Relaxed surfaces of MgPd5Te (P4/mmm)

Miller indices refer to the conventional cell with roughly a = 4.1 Å, c = 7.4 Å. A slab's termination, or an adsorbate's site, needn't be the most stable one. Unless it was free, the lattice is the bulk crystal's, which may come from another functional.

A (001) slab (4 Mg, 20 Pd and 4 Te atoms), relaxed in r2SCAN:
28
Lattice="5.6965 0 0 0 5.6965 0 0 0 28.9595" pbc="T T F"
Te 2.848 0 7.389
Pd 1.363 1.486 8.897
Pd 4.334 1.486 8.897
Pd 1.363 4.211 8.897
Pd 4.334 4.211 8.897
Mg 0 0 10.768
Pd 2.848 0 10.802
Mg 2.848 2.848 10.768
Pd 0 2.848 10.862
Pd 1.438 1.41 12.747
Pd 4.259 1.41 12.747
Pd 1.438 4.286 12.747
Pd 4.259 4.286 12.747
Te 0 2.848 14.439
Te 2.848 0 14.521
Pd 1.41 1.438 16.212
Pd 4.286 1.438 16.212
Pd 1.41 4.259 16.212
Pd 4.286 4.259 16.212
Pd 2.848 0 18.097
Mg 0 0 18.192
Pd 0 2.848 18.158
Mg 2.848 2.848 18.192
Pd 1.486 1.363 20.063
Pd 4.211 1.363 20.063
Pd 1.486 4.334 20.063
Pd 4.211 4.334 20.063
Te 0 2.848 21.571

A (001) slab (2 Mg, 10 Pd and 2 Te atoms), relaxed in r2SCAN with the first 7 atoms held:
14
Lattice="4.028 0 0 0 4.028 0 0 0 27.2157" pbc="T T F"
Mg 0 0 10.82
Pd 2.014 2.014 10.82
Pd 2.014 0 12.736
Pd 0 2.014 12.736
Te 2.014 2.014 14.48
Pd 2.014 0 16.224
Pd 0 2.014 16.224
Te 2.014 2.014 7.234
Pd 2.014 0 8.907
Pd 0 2.014 8.907
Pd 2.014 2.014 18.131
Mg 0 0 18.177
Pd 2.014 0 20.007
Pd 0 2.014 20.007

A (112) slab (5 Mg, 25 Pd and 5 Te atoms), relaxed in r2SCAN:
35
Lattice="5.6965 0 0 0 9.2752 0 0 0 23.4169" pbc="T T F"
Te 0 1.265 7.02
Pd 1.451 3.511 7.235
Pd 4.246 3.511 7.235
Mg 0 5.82 7.292
Pd 2.848 5.853 7.333
Pd 1.378 8.249 7.381
Pd 4.318 8.249 7.381
Pd 1.402 1.633 9.332
Pd 4.294 1.633 9.332
Te 2.848 8.734 9.45
Pd 0 4.046 9.513
Mg 2.848 4.024 9.504
Pd 1.433 6.45 9.564
Pd 4.263 6.45 9.564
Pd 1.417 9.176 11.623
Pd 4.279 9.176 11.623
Mg 0 2.278 11.708
Pd 2.848 2.278 11.708
Te 0 6.916 11.708
Pd 1.417 4.655 11.794
Pd 4.279 4.655 11.794
Pd 0 0.51 13.904
Mg 2.848 0.532 13.913
Pd 1.433 7.381 13.853
Pd 4.263 7.381 13.853
Te 2.848 5.097 13.967
Pd 1.402 2.923 14.084
Pd 4.294 2.923 14.084
Pd 1.378 5.582 16.035
Pd 4.318 5.582 16.035
Mg 0 8.011 16.125
Pd 2.848 7.978 16.084
Pd 1.451 1.045 16.182
Pd 4.246 1.045 16.182
Te 0 3.291 16.396
